Relaxed point defects in La3ScO6 (R-3)

Each is one defect in a periodic cell, named by the atoms that it adds and removes. Nearby atoms may have rearranged, and its site needn't be the most stable one. Unless it was free, the lattice is the bulk crystal's, which may come from another functional.

One interstitial Cl atom (ClLa18O36Sc6, charge -1), loosely relaxed in r2SCAN:
61
Lattice="5.0038 -8.6668 0 -5.0038 -8.6668 0 0 0 -11.4247" pbc="T T T"
O -1.156 -13.039 -10.632
O 1.877 -11.813 -10.626
O -0.711 -9.807 -10.628
O 3.268 -8.43 -10.32
O -3.933 -7.284 -10.317
O 0.66 -1.619 -10.306
La 0.938 -8.097 -9.975
La -2.48 -5.437 -9.975
La 1.537 -3.807 -9.976
Sc 0.002 -11.552 -9.556
La -0.955 -14.976 -9.124
La 3.444 -10.662 -9.114
La -2.488 -9.017 -9.118
O -1.047 -7.104 -8.989
O 1.666 -6.02 -8.994
O -0.628 -4.21 -8.988
O 0.727 -13.285 -8.477
O -1.861 -11.318 -8.472
O 1.143 -10.061 -8.467
Cl -0.005 -17.312 -7.869
Sc -0.001 -5.78 -7.675
O -0.961 -15.004 -6.779
O 3.494 -10.632 -6.754
O -2.546 -9.011 -6.761
O 0.664 -7.353 -6.375
O -1.7 -5.572 -6.382
O 1.029 -4.417 -6.378
La 0.882 -13.799 -6.161
La -2.385 -11.21 -6.155
La 1.502 -9.669 -6.154
Sc 0.005 -0.02 -5.413
La -1.44 -7.715 -5.266
La 2.387 -6.055 -5.264
La -0.951 -3.58 -5.259
O -1.077 -12.843 -4.961
O 1.656 -11.852 -4.971
O -0.569 -9.983 -4.974
O 3.157 -8.417 -4.667
O -3.869 -7.195 -4.669
O 0.713 -1.74 -4.658
Sc 0.005 -11.557 -3.736
O -1.16 -7.25 -2.946
O 1.853 -6.05 -2.942
O -0.69 -4.04 -2.938
O 0.649 -13.143 -2.421
O -1.695 -11.327 -2.43
O 1.053 -10.205 -2.423
La 2.509 -8.304 -2.313
La -3.442 -6.699 -2.318
La 0.935 -2.336 -2.313
Sc 0.001 -5.781 -1.874
La -1.538 -13.53 -1.477
La 2.481 -11.896 -1.475
La -0.944 -9.246 -1.477
O -0.636 -15.763 -1.41
O 3.962 -10.003 -1.412
O -3.32 -8.903 -1.401
O 0.695 -7.54 -0.822
O -1.874 -5.506 -0.823
O 1.172 -4.293 -0.82
Sc -5.004 -8.665 -0.051

One interstitial Cl atom (ClLa18O36Sc6, charge +1), loosely relaxed in r2SCAN:
61
Lattice="5.0038 -8.6668 0 -5.0038 -8.6668 0 0 0 -11.4247" pbc="T T T"
O 1.823 -11.895 -10.651
O -0.678 -9.857 -10.651
O -1.171 -13.141 -10.549
O 0.652 -1.649 -10.304
O 3.322 -8.413 -10.128
O -3.977 -7.345 -10.119
La 0.929 -8.087 -9.941
La -2.485 -5.473 -9.935
La 1.542 -3.871 -9.93
Sc -0.015 -11.617 -9.527
La 3.4 -10.702 -9.35
La -2.474 -9.08 -9.302
La -0.914 -15.069 -8.976
O -1.033 -7.132 -8.94
O -0.645 -4.239 -8.95
O 1.704 -6.051 -8.84
O 1.154 -10.099 -8.493
O 0.708 -13.337 -8.405
O -1.864 -11.307 -8.448
Sc -0.019 -5.776 -7.619
Cl 0.382 -1.019 -7.258
O 3.651 -10.401 -6.984
O -2.856 -8.87 -6.941
O -0.711 -15.557 -6.593
O 0.637 -7.356 -6.297
O -1.663 -5.531 -6.271
O 1.038 -4.4 -6.297
La -2.388 -11.221 -6.155
La 1.473 -9.618 -6.206
La 0.944 -13.827 -6.119
Sc -0.082 -17.108 -5.232
La -1.475 -7.705 -5.226
La 2.407 -6.079 -5.237
La -0.906 -3.488 -5.197
O -1.043 -12.869 -5.115
O 1.709 -11.766 -5.09
O -0.615 -9.965 -5.099
O 3.044 -8.402 -4.56
O -3.784 -7.107 -4.525
O 0.642 -1.631 -4.504
Sc 0.01 -11.553 -3.783
O -1.132 -7.258 -2.962
O 1.887 -6.041 -2.942
O -0.676 -4.032 -2.944
O 0.646 -13.133 -2.512
O -1.685 -11.326 -2.513
O 1.041 -10.229 -2.494
La 2.488 -8.317 -2.253
La -3.408 -6.682 -2.23
La 0.937 -2.311 -2.238
Sc 0.031 -5.772 -1.857
La 2.469 -11.915 -1.506
La -0.909 -9.256 -1.494
La -1.512 -13.514 -1.442
O -0.624 -15.768 -1.342
O 3.918 -10.01 -1.262
O -3.286 -8.883 -1.255
O 0.704 -7.538 -0.789
O -1.851 -5.507 -0.789
O 1.199 -4.317 -0.794
Sc 4.99 -8.646 -0.014

One interstitial Cl atom (ClLa18O36Sc6, atomic moments summing to 0.9 μB), loosely relaxed in r2SCAN:
61
Lattice="5.0038 -8.6668 0 -5.0038 -8.6668 0 0 0 -11.4247" pbc="T T T"
O 1.81 -11.841 -10.713
O -1.175 -13.003 -10.649
O -0.775 -9.759 -10.581
O 3.254 -8.406 -10.373
O 0.64 -1.575 -10.184
O -3.961 -7.334 -10.147
La 0.93 -8.089 -9.953
La -2.466 -5.466 -9.988
La 1.543 -3.801 -9.975
Sc -0.02 -11.518 -9.562
La 3.393 -10.728 -9.324
La -0.933 -14.924 -9.212
O -0.622 -4.273 -9.052
La -2.58 -9.006 -9.04
O 1.686 -6.009 -8.977
O -1.071 -7.14 -8.896
O 0.757 -13.244 -8.52
O 1.159 -10.077 -8.496
O -1.882 -11.278 -8.436
Sc 0.033 -5.784 -7.666
Cl 4.054 -8.632 -7.554
O 3.571 -10.882 -6.948
O -0.776 -15.001 -6.849
O -3.042 -8.946 -6.654
O 0.712 -7.379 -6.359
O -1.641 -5.58 -6.344
O 1.08 -4.462 -6.336
La 0.987 -13.721 -6.21
La 1.591 -9.675 -6.181
La -2.416 -11.237 -6.144
Sc -4.769 -8.653 -5.374
La -1.42 -7.728 -5.286
La 2.486 -6.115 -5.274
La -0.879 -3.618 -5.201
O -0.565 -9.987 -5.146
O -1.03 -12.851 -5.035
O 1.731 -11.8 -4.973
O 3.258 -8.428 -4.639
O -3.77 -7.106 -4.613
O 0.728 -1.783 -4.603
Sc 0.017 -11.523 -3.785
O -1.128 -7.261 -2.991
O 1.89 -6.06 -2.968
O -0.664 -4.054 -2.924
O 0.649 -13.118 -2.484
O -1.676 -11.293 -2.494
O 1.046 -10.18 -2.474
La 2.546 -8.317 -2.303
La -3.418 -6.678 -2.314
La 0.95 -2.331 -2.281
Sc 0.032 -5.799 -1.877
La -1.513 -13.509 -1.512
La 2.477 -11.903 -1.537
O -0.599 -15.736 -1.359
La -0.929 -9.233 -1.447
O -3.313 -8.888 -1.356
O 3.98 -10.024 -1.338
O 0.703 -7.537 -0.819
O -1.858 -5.521 -0.829
O 1.201 -4.29 -0.824
Sc 0.004 -17.315 -0.035

One interstitial Zn atom (La18O36Sc6Zn, charge +2), relaxed in r2SCAN:
61
Lattice="5.0038 -8.6668 0 -5.0038 -8.6668 0 0 0 -11.4247" pbc="T T T"
Sc 0.001 -0.001 -11.296
O -1.228 -12.953 -10.685
O 1.824 -11.922 -10.683
O -0.59 -9.797 -10.685
La 1.021 -8.048 -9.981
La -2.481 -5.527 -9.976
La 1.456 -3.76 -9.98
O 3.415 -8.42 -9.796
O -3.999 -7.424 -9.771
O 0.582 -1.501 -9.794
Sc 0.002 -11.559 -9.599
La -1.003 -14.781 -9.176
La 3.292 -10.806 -9.175
La -2.285 -9.088 -9.175
O -0.96 -7.144 -8.957
O -0.705 -4.266 -8.954
O 1.662 -5.925 -8.949
O 0.723 -13.271 -8.485
O -1.848 -11.334 -8.481
O 1.12 -10.072 -8.482
Zn -4.997 -8.66 -8.142
Sc -0.001 -5.78 -7.628
O -0.632 -15.718 -6.937
O 3.922 -10.017 -6.941
O -3.291 -8.929 -6.938
O 0.644 -7.35 -6.319
O -1.687 -5.555 -6.326
O 1.035 -4.436 -6.318
La 0.943 -13.881 -6.202
La -2.491 -11.21 -6.199
La 1.543 -9.576 -6.2
Sc -0.002 -0.003 -5.482
La -1.531 -7.735 -5.286
La 2.461 -6.128 -5.286
La -0.932 -3.483 -5.282
O -1.044 -12.911 -5.201
O 1.696 -11.782 -5.196
O -0.651 -9.977 -5.2
O 3.141 -8.398 -4.597
O -3.838 -7.191 -4.597
O 0.693 -1.752 -4.598
Sc 0.002 -11.556 -3.882
O -1.185 -7.273 -3.008
O 1.888 -6.058 -3.009
O -0.7 -4.003 -3.005
O 0.625 -13.152 -2.575
O -1.697 -11.298 -2.582
O 1.073 -10.218 -2.576
La 2.553 -8.314 -2.301
La -3.473 -6.72 -2.301
La 0.923 -2.291 -2.3
Sc 0 -5.778 -1.932
La -1.552 -13.481 -1.527
La 2.446 -11.939 -1.521
La -0.892 -9.253 -1.525
O -0.631 -15.747 -1.106
O 3.948 -10.007 -1.107
O -3.308 -8.907 -1.099
O 0.749 -7.532 -0.851
O 1.145 -4.252 -0.851
O -1.892 -5.551 -0.848

One interstitial Zn atom (La18O36Sc6Zn), loosely relaxed in r2SCAN:
61
Lattice="5.0038 -8.6668 0 -5.0038 -8.6668 0 0 0 -11.4247" pbc="T T T"
O -1.121 -13.066 -10.558
O 1.904 -11.847 -10.624
O -0.697 -9.82 -10.589
O 3.37 -8.346 -10.162
O -3.91 -7.343 -10.141
La -2.411 -5.501 -10.1
O 0.725 -1.572 -10.15
La 0.968 -8.037 -9.972
La 1.587 -3.832 -9.929
Sc 0.049 -11.506 -9.573
La 3.544 -10.516 -9.176
La -2.49 -9.031 -9.052
La -0.855 -15.022 -9.011
O -1.019 -7.122 -8.963
O 1.737 -5.999 -8.873
O -0.654 -4.254 -8.946
O 1.179 -9.935 -8.556
O 0.829 -13.449 -8.418
O -1.812 -11.303 -8.412
Zn 2.429 -12.502 -7.607
Sc 0.015 -5.812 -7.622
O 3.982 -9.933 -6.911
O -3.048 -8.948 -6.756
O -0.68 -15.51 -6.687
O 0.661 -7.422 -6.354
O -1.686 -5.586 -6.33
O 1.039 -4.465 -6.318
La 1.617 -9.742 -6.209
La -2.451 -11.239 -6.129
La 0.859 -13.928 -5.843
Sc -4.979 -8.682 -5.702
La -1.463 -7.78 -5.273
La 2.421 -6.184 -5.274
La -0.901 -3.436 -5.256
O -0.59 -10.03 -5.12
O -1.082 -12.901 -5.009
O 1.754 -11.783 -4.757
O 3.126 -8.456 -4.637
O -3.777 -7.196 -4.58
O 0.732 -1.768 -4.62
Sc -0.006 -11.513 -3.726
O -1.118 -7.287 -2.995
O 1.914 -6.066 -2.977
O -0.646 -4.035 -2.983
O 0.63 -13.178 -2.477
O -1.685 -11.314 -2.428
O 1.022 -10.204 -2.389
La 2.555 -8.344 -2.341
La -3.426 -6.736 -2.32
La 0.951 -2.321 -2.306
Sc 0.053 -5.794 -1.933
La 2.486 -11.91 -1.532
La -1.508 -13.538 -1.441
La -0.919 -9.23 -1.427
O -0.609 -15.778 -1.328
O 3.975 -10.024 -1.271
O -3.302 -8.9 -1.306
O -1.838 -5.526 -0.899
O 0.733 -7.525 -0.838
O 1.201 -4.308 -0.793
Sc -4.954 -8.638 -0.019

One interstitial Zn atom (La18O36Sc6Zn, charge -2), loosely relaxed in r2SCAN:
61
Lattice="5.0038 -8.6668 0 -5.0038 -8.6668 0 0 0 -11.4247" pbc="T T T"
O 1.802 -11.901 -10.705
O -0.806 -9.835 -10.591
O -1.205 -13.117 -10.513
O 0.676 -1.638 -10.465
O 3.251 -8.449 -10.316
O -3.975 -7.377 -10.181
La -2.485 -5.503 -9.962
La 0.89 -8.114 -9.944
La 1.539 -3.795 -9.791
Sc -0.044 -11.613 -9.531
La 3.358 -10.746 -9.317
O -0.624 -4.401 -9.071
La -2.628 -9.093 -9.017
La -0.9 -15.222 -8.924
O -1.083 -7.206 -8.873
O 1.742 -6.109 -8.856
O 0.742 -13.377 -8.465
O 1.127 -10.054 -8.544
O -1.707 -11.314 -8.338
Sc 0.025 -5.839 -7.626
Zn 0.116 -1.359 -7.491
O 3.178 -11.128 -7.001
O -0.589 -15.3 -6.588
O -2.878 -8.785 -6.576
O 0.742 -7.391 -6.325
O -1.597 -5.573 -6.301
O 1.117 -4.518 -6.312
La 1.613 -9.699 -6.207
La 1.048 -13.664 -6.15
La -2.427 -11.164 -6.111
Sc 0.153 -17.022 -5.493
La -0.834 -3.53 -5.254
La -1.377 -7.697 -5.208
La 2.513 -6.083 -5.248
O -0.521 -9.975 -5.056
O -1 -12.84 -5.04
O 1.757 -11.818 -4.745
O 3.216 -8.407 -4.661
O -3.703 -6.953 -4.568
O 0.672 -1.674 -4.63
Sc -0.01 -11.537 -3.73
O 1.866 -6.042 -2.955
O -1.138 -7.268 -2.903
O -0.657 -4.063 -2.92
O 0.571 -13.116 -2.361
O -1.732 -11.321 -2.444
O 0.994 -10.184 -2.379
La 2.496 -8.316 -2.337
La -3.447 -6.656 -2.284
La 0.913 -2.333 -2.257
Sc 0.02 -5.778 -1.831
La 2.464 -11.924 -1.554
O -0.659 -15.759 -1.395
La -1.565 -13.529 -1.362
O 3.906 -10.01 -1.397
La -0.973 -9.244 -1.415
O -3.352 -8.865 -1.426
O 0.696 -7.545 -0.794
O -1.871 -5.521 -0.806
O 1.166 -4.314 -0.74
Sc 4.981 -8.668 -0.056

One interstitial Zn atom (La18O36Sc6Zn, charge -4), relaxed in r2SCAN:
61
Lattice="5.0038 -8.6668 0 -5.0038 -8.6668 0 0 0 -11.4247" pbc="T T T"
O 0.872 -1.719 -10.762
O 1.832 -11.871 -10.698
O -1.195 -12.994 -10.564
O -0.725 -9.844 -10.638
O 3.243 -8.47 -10.361
O -3.906 -7.346 -10.295
La 0.936 -8.077 -9.95
La -2.473 -5.441 -9.98
La 1.576 -3.775 -9.792
Sc -0.024 -11.589 -9.557
La 3.35 -10.756 -9.118
La -2.562 -9.052 -9.137
O -0.577 -4.378 -9.042
O -1.065 -7.147 -8.873
La -0.832 -15.357 -8.846
O 1.787 -6.107 -8.816
O 0.704 -13.48 -8.529
O 1.098 -9.931 -8.531
O -1.688 -11.263 -8.335
Sc 0.043 -5.817 -7.607
Zn 0.152 -1.028 -7.559
O 2.522 -11.661 -7.049
O -2.96 -8.782 -6.625
O -0.586 -15.264 -6.533
O 0.752 -7.372 -6.304
O -1.543 -5.561 -6.251
O 1.115 -4.451 -6.306
La 1.117 -13.559 -6.191
La 1.598 -9.702 -6.178
La -2.496 -11.085 -6.112
Sc 0.114 -17.072 -5.385
La -0.843 -3.344 -5.356
La 2.534 -6.041 -5.258
La -1.417 -7.673 -5.223
O -0.985 -12.774 -5.065
O -0.528 -9.944 -5.054
O 3.178 -8.388 -4.606
O -3.663 -6.923 -4.556
O 1.811 -11.75 -4.524
O 0.775 -1.591 -4.393
Sc -0.038 -11.519 -3.704
O 1.878 -6.015 -2.971
O -0.624 -4.028 -2.954
O -1.123 -7.244 -2.934
O -1.717 -11.324 -2.399
O 0.545 -13.101 -2.329
O 0.962 -10.139 -2.344
La 2.477 -8.286 -2.312
La -3.45 -6.636 -2.294
La 0.928 -2.339 -2.146
Sc 0.017 -5.748 -1.872
La 2.464 -11.893 -1.605
O -3.339 -8.801 -1.476
O -0.661 -15.757 -1.404
O 3.882 -9.979 -1.438
La -0.991 -9.21 -1.43
La -1.56 -13.537 -1.344
O 0.674 -7.517 -0.808
O -1.863 -5.476 -0.839
O 1.167 -4.405 -0.707
Sc 4.984 -8.691 -0.061

One interstitial Zn atom (La18O36Sc6Zn, charge -3, atomic moments summing to 0.5 μB), relaxed in r2SCAN:
61
Lattice="5.0038 -8.6668 0 -5.0038 -8.6668 0 0 0 -11.4247" pbc="T T T"
O 1.821 -11.882 -10.708
O -0.764 -9.835 -10.625
O 0.779 -1.672 -10.617
O -1.206 -13.057 -10.529
O 3.273 -8.466 -10.285
O -3.948 -7.36 -10.22
La -2.474 -5.466 -9.99
La 0.928 -8.082 -9.95
La 1.552 -3.782 -9.795
Sc -0.034 -11.599 -9.556
La 3.331 -10.771 -9.179
La -2.574 -9.073 -9.121
O -0.595 -4.397 -9.061
La -0.864 -15.258 -8.876
O -1.067 -7.173 -8.878
O 1.774 -6.098 -8.825
O 0.717 -13.426 -8.521
O 1.103 -9.957 -8.547
O -1.693 -11.278 -8.338
Sc 0.035 -5.824 -7.609
Zn 0.175 -1.149 -7.482
O 2.638 -11.589 -7.055
O -0.562 -15.269 -6.557
O -2.985 -8.784 -6.639
O 0.749 -7.375 -6.311
O -1.546 -5.562 -6.255
O 1.129 -4.465 -6.311
La 1.13 -13.549 -6.195
La 1.605 -9.694 -6.187
La -2.447 -11.115 -6.111
Sc 0.129 -17.021 -5.398
La 2.535 -6.044 -5.262
La -0.823 -3.364 -5.345
La -1.412 -7.678 -5.228
O -0.971 -12.784 -5.071
O -0.518 -9.95 -5.072
O 1.811 -11.759 -4.556
O 3.192 -8.38 -4.629
O -3.664 -6.91 -4.561
O 0.765 -1.597 -4.45
Sc -0.025 -11.522 -3.707
O 1.881 -6.011 -2.974
O -0.624 -4.026 -2.965
O -1.125 -7.245 -2.939
O -1.72 -11.31 -2.413
O 0.969 -10.142 -2.354
O 0.546 -13.1 -2.332
La 2.477 -8.286 -2.329
La -3.451 -6.635 -2.294
La 0.926 -2.32 -2.186
Sc 0.021 -5.743 -1.875
La 2.467 -11.897 -1.61
O -0.667 -15.751 -1.391
O 3.884 -9.975 -1.417
La -0.981 -9.205 -1.433
O -3.343 -8.808 -1.434
La -1.565 -13.527 -1.349
O 0.691 -7.51 -0.807
O -1.865 -5.487 -0.841
O 1.162 -4.358 -0.721
Sc 4.97 -8.671 -0.058

One interstitial Zn atom (La18O36Sc6Zn, charge -1, atomic moments summing to 0.5 μB), loosely relaxed in r2SCAN:
61
Lattice="5.0038 -8.6668 0 -5.0038 -8.6668 0 0 0 -11.4247" pbc="T T T"
O 1.776 -11.898 -10.706
O -0.805 -9.818 -10.58
O -1.204 -13.117 -10.527
O 0.652 -1.636 -10.395
O 3.265 -8.44 -10.234
O -3.978 -7.373 -10.148
La -2.489 -5.496 -9.959
La 0.874 -8.085 -9.936
La 1.534 -3.793 -9.845
Sc -0.062 -11.592 -9.526
La 3.309 -10.736 -9.372
O -0.642 -4.336 -9.053
La -0.916 -15.134 -8.985
La -2.604 -9.06 -8.991
O -1.083 -7.164 -8.881
O 1.721 -6.069 -8.87
O 0.726 -13.342 -8.455
O 1.127 -10.057 -8.536
O -1.762 -11.299 -8.354
Sc 0.02 -5.801 -7.626
Zn 0.133 -1.484 -7.472
O 3.298 -10.968 -6.987
O -0.592 -15.401 -6.645
O -2.828 -8.771 -6.561
O 0.743 -7.382 -6.341
O -1.611 -5.556 -6.301
O 1.102 -4.492 -6.297
La 1.025 -13.72 -6.152
La 1.577 -9.689 -6.19
La -2.408 -11.171 -6.089
Sc -4.821 -8.393 -5.499
La 2.512 -6.103 -5.266
La -1.358 -7.681 -5.188
La -0.867 -3.553 -5.212
O -0.998 -12.864 -5.069
O -0.525 -9.981 -5.049
O 1.744 -11.824 -4.824
O 3.221 -8.431 -4.681
O 0.675 -1.693 -4.651
O -3.722 -6.995 -4.556
Sc 0 -11.555 -3.737
O 1.87 -6.06 -2.972
O -1.14 -7.274 -2.881
O -0.663 -4.063 -2.907
O -1.729 -11.33 -2.471
O 0.586 -13.133 -2.394
O 1.006 -10.201 -2.406
La 2.511 -8.33 -2.353
La -3.442 -6.678 -2.266
La 0.918 -2.327 -2.269
Sc 0.025 -5.793 -1.831
La 2.46 -11.933 -1.549
O -0.66 -15.771 -1.366
La -1.557 -13.536 -1.398
La -0.962 -9.259 -1.418
O -3.351 -8.885 -1.386
O 3.905 -10.02 -1.345
O 0.718 -7.556 -0.796
O -1.865 -5.522 -0.793
O 1.18 -4.309 -0.76
Sc 4.984 -8.675 -0.033

One interstitial Zn atom (La18O36Sc6Zn, charge +1, atomic moments summing to 0.7 μB), loosely relaxed in r2SCAN:
61
Lattice="5.0038 -8.6668 0 -5.0038 -8.6668 0 0 0 -11.4247" pbc="T T T"
O 1.919 -11.857 -10.621
O -0.664 -9.819 -10.587
O -1.111 -13.064 -10.54
La -2.416 -5.538 -10.164
O 3.373 -8.332 -10.129
O -3.921 -7.333 -10.118
O 0.719 -1.574 -10.136
La 0.972 -8.044 -9.978
La 1.594 -3.821 -9.922
Sc 0.057 -11.5 -9.563
La 3.539 -10.507 -9.178
La -2.49 -9.035 -9.053
La -0.851 -15.006 -9.011
O -1.01 -7.113 -8.975
O 1.724 -5.985 -8.879
O -0.736 -4.24 -8.878
O 1.215 -9.996 -8.523
O -1.811 -11.302 -8.422
O 0.901 -13.392 -8.345
Zn 2.626 -12.744 -7.647
Sc 0.045 -5.832 -7.62
O 3.924 -10.057 -6.847
O -3.09 -8.948 -6.774
O -0.712 -15.534 -6.708
O -1.732 -5.528 -6.372
O 0.627 -7.4 -6.342
O 1.015 -4.464 -6.3
La 1.579 -9.693 -6.188
La -2.471 -11.227 -6.139
La 0.812 -13.935 -5.837
Sc 0.002 -0.03 -5.704
La -1.504 -7.783 -5.285
La 2.406 -6.168 -5.252
La -0.884 -3.417 -5.2
O -0.627 -10.005 -5.116
O -1.115 -12.892 -5.016
O 1.713 -11.788 -4.943
O 3.108 -8.447 -4.641
O -3.804 -7.218 -4.591
O 0.726 -1.754 -4.598
Sc -0.01 -11.508 -3.75
O -1.112 -7.278 -3.016
O 1.924 -6.053 -2.961
O -0.639 -4.01 -2.96
O 0.653 -13.164 -2.535
O 1.051 -10.208 -2.45
O -1.66 -11.308 -2.432
La 2.572 -8.332 -2.339
La -3.425 -6.73 -2.341
La 0.969 -2.307 -2.281
Sc 0.064 -5.79 -1.93
La 2.486 -11.899 -1.509
La -1.491 -13.528 -1.443
La -0.897 -9.226 -1.44
O -0.592 -15.765 -1.316
O 3.979 -10.01 -1.255
O -3.282 -8.884 -1.279
O -1.831 -5.529 -0.924
O 0.74 -7.526 -0.834
O 1.218 -4.301 -0.778
Sc -4.954 -8.63 -0.012

One interstitial S atom (La18O36SSc6, charge -2), loosely relaxed in r2SCAN:
61
Lattice="5.0038 -8.6668 0 -5.0038 -8.6668 0 0 0 -11.4247" pbc="T T T"
Sc 0.044 -17.249 -11.419
O -0.061 -5.634 -10.764
O -1.241 -13.023 -10.552
O 1.841 -11.778 -10.593
O -0.752 -9.69 -10.545
O 3.229 -8.154 -10.249
O -3.928 -7.291 -10.068
O 0.581 -1.52 -10.116
La 0.768 -7.761 -9.995
La -2.369 -5.451 -9.991
La 1.43 -3.877 -9.988
Sc -0.014 -11.498 -9.458
La 3.271 -10.256 -9.222
La -0.925 -14.929 -9.021
La -2.573 -9.048 -9.014
O -1.106 -7.154 -8.569
O 1.729 -5.99 -8.571
O 0.685 -13.256 -8.417
O -1.909 -11.31 -8.417
O 1.061 -9.991 -8.4
S -0.816 -3.889 -8.174
Sc 0.092 -5.989 -7.255
O 3.757 -9.838 -6.917
O -0.626 -15.527 -6.759
O -3.135 -9.012 -6.747
La 1.037 -13.875 -6.168
La -2.488 -11.309 -6.149
La 1.567 -9.625 -6.1
O 0.694 -7.452 -5.99
O -1.61 -5.681 -5.92
O 1.114 -4.584 -5.933
Sc 4.99 -8.672 -5.742
O -0.66 -10.088 -5.173
La -0.899 -3.507 -5.186
O -0.95 -12.934 -5.139
O 1.737 -11.808 -5.077
La -1.58 -7.882 -5.142
La 2.617 -6.169 -5.11
O 0.691 -1.788 -4.675
O -3.867 -7.188 -4.635
O 3.197 -8.459 -4.541
Sc -0.001 -11.565 -3.841
O -1.278 -7.422 -2.891
O -0.742 -3.939 -2.856
O 2.043 -6.035 -2.847
O -1.695 -11.291 -2.591
O 1.031 -10.201 -2.557
O 0.615 -13.097 -2.533
La -3.491 -6.694 -2.383
La 0.905 -2.246 -2.359
La 2.541 -8.296 -2.265
La -1.497 -13.456 -1.451
La 2.414 -11.852 -1.481
La -0.947 -9.285 -1.456
Sc -0.035 -5.677 -1.404
O -0.595 -15.716 -1.292
O -3.336 -8.878 -1.263
O 3.944 -9.97 -1.21
O 0.705 -7.63 -0.906
O -2.112 -5.457 -0.92
O 1.295 -4.061 -0.918

One interstitial S atom (La18O36SSc6), loosely relaxed in r2SCAN:
61
Lattice="5.0038 -8.6668 0 -5.0038 -8.6668 0 0 0 -11.4247" pbc="T T T"
O 1.76 -11.895 -10.723
O -0.772 -9.785 -10.57
O -1.185 -13.096 -10.541
O 0.698 -1.618 -10.395
O 3.31 -8.377 -10.155
O -3.984 -7.334 -10.103
La -2.493 -5.464 -9.952
La 0.891 -8.054 -9.925
La 1.554 -3.818 -9.896
Sc -0.048 -11.564 -9.516
La 3.378 -10.69 -9.516
La -2.591 -9.043 -9.071
La -0.918 -15.048 -8.976
O -0.634 -4.272 -9.045
O -1.08 -7.132 -8.875
O 1.708 -6.027 -8.844
O 1.166 -10.053 -8.542
O 0.721 -13.294 -8.428
O -1.85 -11.273 -8.376
Sc -0.006 -5.747 -7.618
S -0.032 -1.385 -7.272
O 3.457 -10.841 -7.134
O -2.971 -8.84 -6.684
O -0.631 -15.463 -6.648
O 0.696 -7.37 -6.34
O -1.617 -5.492 -6.263
O 1.063 -4.451 -6.263
La 1.522 -9.633 -6.221
La 0.993 -13.757 -6.137
La -2.477 -11.167 -6.073
Sc -4.859 -8.458 -5.388
La 2.492 -6.106 -5.277
La -1.424 -7.684 -5.238
La -0.855 -3.487 -5.156
O -1.023 -12.852 -5.092
O -0.56 -9.959 -5.116
O 1.739 -11.752 -4.988
O 3.177 -8.474 -4.685
O -3.71 -7.014 -4.562
O 0.731 -1.628 -4.394
Sc -0.007 -11.533 -3.778
O 1.901 -6.064 -2.972
O -1.114 -7.271 -2.938
O -0.66 -4.045 -2.908
O 0.624 -13.123 -2.491
O -1.685 -11.317 -2.466
O 1.031 -10.199 -2.473
La 2.525 -8.331 -2.346
La -3.401 -6.67 -2.277
La 0.939 -2.31 -2.163
Sc 0.046 -5.797 -1.851
La 2.453 -11.928 -1.549
O -0.627 -15.761 -1.373
La -1.517 -13.526 -1.434
La -0.924 -9.247 -1.432
O -3.309 -8.841 -1.311
O 3.881 -10.005 -1.229
O 0.739 -7.56 -0.8
O -1.845 -5.518 -0.794
O 1.211 -4.351 -0.762
Sc 0.002 -17.265 -0.027

One interstitial S atom (La18O36SSc6, charge +2), loosely relaxed in r2SCAN:
61
Lattice="5.0038 -8.6668 0 -5.0038 -8.6668 0 0 0 -11.4247" pbc="T T T"
O 1.711 -11.897 -10.726
O -1.227 -13.013 -10.57
O -0.813 -9.734 -10.545
O 3.243 -8.178 -10.291
O 0.661 -1.473 -10.212
O -3.99 -7.233 -10.107
La 0.797 -7.961 -9.953
La -2.558 -5.417 -9.903
La 1.585 -3.714 -9.933
La 3.268 -10.412 -9.823
Sc -0.063 -11.519 -9.513
La -1 -14.975 -9.021
La -2.616 -9.003 -8.992
O -1.118 -7.004 -8.872
O 1.578 -5.887 -8.901
O 1.228 -10.012 -8.611
O -0.712 -3.787 -8.567
O 0.675 -13.288 -8.42
O -1.837 -11.27 -8.386
Sc 0.043 -5.911 -7.457
O 3.985 -10.031 -7.447
S -0.132 -2.715 -7.436
O -0.653 -15.624 -6.755
O -3.087 -8.997 -6.675
O 0.69 -7.491 -6.36
La 1.592 -9.722 -6.278
La 0.959 -13.901 -6.16
O -1.646 -5.676 -6.228
La -2.446 -11.309 -6.086
O 1.084 -4.651 -6.149
Sc -4.903 -8.634 -5.617
O -0.539 -10.064 -5.206
La -1.471 -7.86 -5.211
La 2.551 -6.246 -5.198
O -0.995 -12.978 -5.108
O 1.768 -11.838 -5.103
La -0.931 -3.793 -4.948
O 3.142 -8.579 -4.706
O -3.814 -7.247 -4.613
O 0.588 -1.881 -4.646
Sc 0.01 -11.585 -3.831
O -1.133 -7.279 -2.949
O 1.881 -6.113 -2.921
O -0.676 -4.076 -2.743
O -1.724 -11.337 -2.566
O 0.624 -13.161 -2.549
O 1.014 -10.25 -2.507
La -3.417 -6.691 -2.361
La 2.524 -8.384 -2.327
La 0.926 -2.313 -2.255
Sc 0.026 -5.844 -1.783
La -1.539 -13.534 -1.464
La 2.399 -11.978 -1.522
O -0.605 -15.769 -1.434
La -0.941 -9.297 -1.434
O -3.338 -8.881 -1.354
O 3.868 -10.047 -1.06
O 0.703 -7.607 -0.812
O 1.207 -4.29 -0.751
O -1.876 -5.56 -0.721
Sc 0.075 -17.172 -0.061
